Relaxed surfaces of K7NaNb8O16F16 (Pm)

Miller indices refer to the conventional cell with roughly a = 12.2 Å, b = 7.5 Å, c = 8.0 Å, beta = 89.5°. A slab's termination, or an adsorbate's site, needn't be the most stable one. Unless it was free, the lattice is the bulk crystal's, which may come from another functional.

A (100) slab (16 F, 7 K, 1 Na, 8 Nb and 16 O atoms), relaxed in r2SCAN with the first 12 atoms held:
48
Lattice="7.555 0 0 0 7.9803 0 0 0 27.4776" pbc="T T F"
F 2.268 1.166 12.645
F 5.287 1.166 12.645
F 2.192 5.12 12.585
F 5.363 5.12 12.585
K 3.777 3.212 13.421
K 3.777 7.129 13.4
Na 0 5.023 13.76
K 0 0.999 14.044
F 1.431 6.784 14.738
F 6.124 6.784 14.738
F 1.42 3.318 14.752
F 6.135 3.318 14.752
K 0 3.165 8.322
K 0 7.152 8.402
F 1.541 1.14 8.733
F 6.014 1.14 8.733
F 1.575 5.131 8.676
F 5.98 5.131 8.676
O 3.777 1.24 10.436
O 3.777 4.849 10.426
O 1.682 3.1 10.633
O 5.873 3.1 10.633
Nb 1.921 5.295 10.629
Nb 5.634 5.295 10.629
O 2.039 7.093 10.59
O 5.516 7.093 10.59
Nb 1.88 1.31 10.689
Nb 5.675 1.31 10.689
O 0 5.224 10.96
O 0 0.89 11.059
O 3.777 3.075 16.278
O 3.777 7.17 16.281
O 1.81 1.098 16.493
O 5.745 1.098 16.493
Nb 1.856 2.899 16.648
Nb 5.699 2.899 16.648
Nb 1.876 6.861 16.677
Nb 5.679 6.861 16.677
O 2.002 5.078 16.853
O 5.553 5.078 16.853
O 0 3.184 17.044
O 0 7.083 17.012
F 2.26 2.949 18.598
F 5.295 2.949 18.598
F 2.257 7.127 18.617
F 5.298 7.127 18.617
K 3.777 5.003 18.959
K 3.777 1.033 19.138

A (001) slab (32 F, 14 K, 2 Na, 16 Nb and 32 O atoms), relaxed in r2SCAN with the first 46 atoms held:
96
Lattice="7.555 0 0 0 12.1585 0 0 0 29.7501" pbc="T T F"
O 3.777 3.387 11.763
K 3.777 6.528 11.764
O 2.01 8.974 11.84
O 5.545 8.974 11.84
Na 0 12.093 11.821
F 2.192 1.109 11.928
F 5.363 1.109 11.928
O 0 2.683 12.029
F 1.537 5.013 11.976
F 6.018 5.013 11.976
Nb 1.898 3.061 12.142
Nb 5.656 3.061 12.142
Nb 1.896 9.172 13.618
Nb 5.659 9.172 13.618
F 1.431 11.101 13.574
F 6.124 11.101 13.574
O 0 8.752 13.808
K 3.777 0.277 13.93
O 2.023 3.043 13.935
O 5.532 3.043 13.935
O 3.777 9.617 13.926
K 0 5.897 13.99
F 2.294 7.258 13.979
F 5.261 7.258 13.979
O 0 2.516 15.76
K 3.777 6.123 15.771
O 1.769 9.4 15.841
O 5.786 9.4 15.841
K 0 11.777 15.775
F 1.467 4.89 15.934
F 6.088 4.89 15.934
F 2.268 1.016 15.953
F 5.287 1.016 15.953
O 3.777 3.316 16.033
Nb 1.861 2.954 16.132
Nb 5.694 2.954 16.132
F 2.289 7.231 17.626
F 5.266 7.231 17.626
Nb 1.87 9.172 17.623
Nb 5.685 9.172 17.623
O 3.777 9.571 17.797
O 1.743 2.984 17.923
O 5.812 2.984 17.923
O 0 8.693 17.905
K 3.777 0.222 17.992
K 0 5.836 17.973
O 0 3.085 7.539
K 3.777 7.141 7.464
K 0 11.401 7.612
O 3.777 3.065 7.709
F 1.899 4.994 7.666
F 5.656 4.994 7.666
F 1.889 1.18 7.785
F 5.666 1.18 7.785
O 1.831 9.342 7.861
O 5.724 9.342 7.861
Nb 1.867 3.104 8.12
Nb 5.688 3.104 8.12
F 2.308 7.253 9.647
F 5.247 7.253 9.647
Nb 1.875 9.22 9.616
Nb 5.679 9.22 9.616
K 3.777 0.225 9.826
K 0 5.988 9.848
O 3.777 9.642 9.838
O 1.761 3.144 9.873
O 5.794 3.144 9.873
O 0 8.755 9.92
F 1.418 11.14 10.004
F 6.137 11.14 10.004
F 1.418 11.046 18.1
F 6.137 11.046 18.1
Na 0 0.213 19.534
O 3.777 3.309 19.794
K 3.777 6.278 19.88
O 1.993 8.903 19.866
O 5.562 8.903 19.866
F 2.208 1.012 19.993
F 5.347 1.012 19.993
O 0 2.558 20.002
F 1.496 4.95 19.987
F 6.059 4.95 19.987
Nb 1.893 2.995 20.195
Nb 5.661 2.995 20.195
Nb 1.902 9.01 21.622
Nb 5.653 9.01 21.622
O 1.973 3.031 21.946
O 5.582 3.031 21.946
F 1.976 10.906 22.011
F 5.579 10.906 22.011
F 1.83 7.122 22.112
F 5.725 7.122 22.112
O 0 9.075 22.054
K 3.777 0.786 22.219
O 3.777 8.938 22.163
K 0 5.119 22.287

A (101) slab (32 F, 14 K, 2 Na, 16 Nb and 32 O atoms), relaxed in r2SCAN with the first 37 atoms held:
96
Lattice="7.555 0 0 0 14.4882 0 0 0 29.0772" pbc="T T F"
K 3.777 6.296 12.069
Nb 1.898 9.783 12.319
Nb 5.656 9.783 12.319
K 0 13.168 12.3
O 0 9.405 12.434
F 1.42 5.237 12.882
F 6.135 5.237 12.882
F 2.192 8.035 13.216
F 5.363 8.035 13.216
Nb 1.87 3.415 13.528
Nb 5.685 3.415 13.528
O 3.777 3.844 13.454
K 3.777 14.337 13.662
Na 0 6.997 13.774
O 2.023 10.756 13.826
O 5.532 10.756 13.826
O 0 3.169 14.027
F 1.467 13.398 14.477
F 6.088 13.398 14.477
F 2.289 1.796 14.6
F 5.266 1.796 14.6
K 3.777 8.444 15.345
O 3.777 12.139 15.426
O 2.01 4.404 15.508
O 5.545 4.404 15.508
O 0 11.321 15.639
K 0 0.822 15.658
Nb 1.861 11.891 15.708
Nb 5.694 11.891 15.708
F 1.431 7.134 15.783
F 6.124 7.134 15.783
F 2.268 10.175 16.627
F 5.287 10.175 16.627
K 3.777 2.32 16.792
Nb 1.896 5.548 16.883
Nb 5.659 5.548 16.883
O 3.777 6.089 16.895
F 1.731 9.596 8.074
F 5.824 9.596 8.074
O 0 7.531 8.425
O 3.777 7.763 8.412
K 0 12.046 8.729
K 3.777 3.865 8.814
Nb 1.874 7.861 8.901
Nb 5.681 7.861 8.901
F 1.555 2.578 9.022
F 6 2.578 9.022
O 1.859 14.137 9.001
O 5.696 14.137 9.001
F 2.027 5.895 9.206
F 5.528 5.895 9.206
Nb 1.876 0.98 10.149
Nb 5.678 0.98 10.149
O 3.777 1.454 10.136
K 3.777 12.436 10.103
K 0 4.253 10.417
O 1.842 8.336 10.584
O 5.713 8.336 10.584
O 0 0.929 10.667
F 1.506 11.208 10.997
F 6.049 11.208 10.997
F 2.274 14.199 11.648
F 5.281 14.199 11.648
O 3.777 9.861 11.795
O 1.808 2.639 11.916
O 5.747 2.639 11.916
K 0 8.958 17.123
O 1.744 12.846 17.214
O 5.811 12.846 17.214
O 0 5.343 17.316
F 1.578 1.273 17.562
F 5.977 1.273 17.562
F 2.29 4.256 18.339
F 5.265 4.256 18.339
O 1.775 7.158 18.486
O 5.779 7.158 18.486
O 3.777 14.305 18.492
K 3.777 11.169 18.808
O 0 14.1 19.044
Nb 1.916 14.442 19.038
Nb 5.639 14.442 19.038
K 0 2.952 19.059
F 1.571 9.751 19.655
F 5.984 9.751 19.655
Na 0 11.716 19.687
Nb 1.876 7.825 20.106
Nb 5.679 7.825 20.106
F 2.053 12.764 20.089
F 5.502 12.764 20.089
O 2.027 1.265 20.199
O 5.528 1.265 20.199
O 3.777 8.292 20.36
K 3.777 3.397 20.493
O 0 7.891 20.672
F 2.154 6.245 21.147
F 5.401 6.245 21.147

A (10-1) slab (32 F, 14 K, 2 Na, 16 Nb and 32 O atoms), relaxed in r2SCAN with the first 39 atoms held:
96
Lattice="7.555 0 0 0 14.5987 0 0 0 29.0466" pbc="T T F"
O 2.01 9.231 12.006
O 5.545 9.231 12.006
K 0 5.479 12.124
Nb 1.861 1.844 12.309
Nb 5.694 1.844 12.309
O 3.777 2.201 12.424
K 3.777 13.138 12.374
F 2.294 6.625 12.859
F 5.261 6.625 12.859
F 1.467 3.573 13.202
F 6.088 3.573 13.202
O 0 7.969 13.533
Nb 1.896 8.424 13.603
Nb 5.659 8.424 13.603
K 3.777 4.695 13.739
Na 0 11.853 13.695
O 1.743 0.89 13.826
O 5.812 0.89 13.826
O 3.777 8.629 14.104
F 2.192 12.778 14.426
F 5.363 12.778 14.426
F 1.431 10.064 14.62
F 6.124 10.064 14.62
K 0 3.25 15.426
O 0 14.041 15.372
O 3.777 0.178 15.534
O 1.769 7.401 15.589
O 5.786 7.401 15.589
K 3.777 10.987 15.648
Nb 1.898 14.296 15.673
Nb 5.656 14.296 15.673
F 2.289 4.608 15.898
F 5.266 4.608 15.898
F 1.537 1.423 16.601
F 6.018 1.423 16.601
K 0 9.427 16.833
O 0 5.68 16.931
Nb 1.87 6.236 16.957
Nb 5.685 6.236 16.957
F 2.039 2.567 7.855
F 5.516 2.567 7.855
O 0 4.269 8.568
O 3.777 4.512 8.65
K 3.777 14.017 8.838
Nb 1.903 4.067 9.019
Nb 5.652 4.067 9.019
K 0 7.948 8.993
F 2.237 9.261 9.153
F 5.318 9.261 9.153
O 1.857 12.18 9.184
O 5.698 12.18 9.184
F 1.723 5.974 9.614
F 5.832 5.974 9.614
O 0 10.302 10.27
Nb 1.885 10.826 10.314
Nb 5.67 10.826 10.314
K 0 13.816 10.289
K 3.777 7.561 10.526
O 1.926 3.299 10.595
O 5.629 3.299 10.595
O 3.777 10.955 10.781
F 2.293 0.413 11.004
F 5.262 0.413 11.004
O 0 1.677 11.746
F 1.423 12.021 11.862
F 6.132 12.021 11.862
K 3.777 2.733 17.186
O 2.022 13.344 17.189
O 5.533 13.344 17.189
O 3.777 6.426 17.362
F 2.252 10.427 17.529
F 5.303 10.427 17.529
F 1.448 7.538 18.407
F 6.107 7.538 18.407
O 0 11.807 18.367
O 1.995 4.687 18.603
O 5.56 4.687 18.603
K 0 0.454 18.734
Nb 1.852 11.748 18.978
Nb 5.703 11.748 18.978
K 3.777 8.759 19.149
O 3.777 12.082 19.089
F 2.031 2.024 19.643
F 5.524 2.024 19.643
K 3.777 0.076 20.118
Na 0 8.818 20.088
O 1.684 10.416 20.122
O 5.871 10.416 20.122
F 1.564 13.362 20.076
F 5.991 13.362 20.076
Nb 1.898 3.948 20.196
Nb 5.657 3.948 20.196
O 0 3.565 20.5
O 3.777 3.684 20.693
F 1.786 5.443 21.354
F 5.769 5.443 21.354
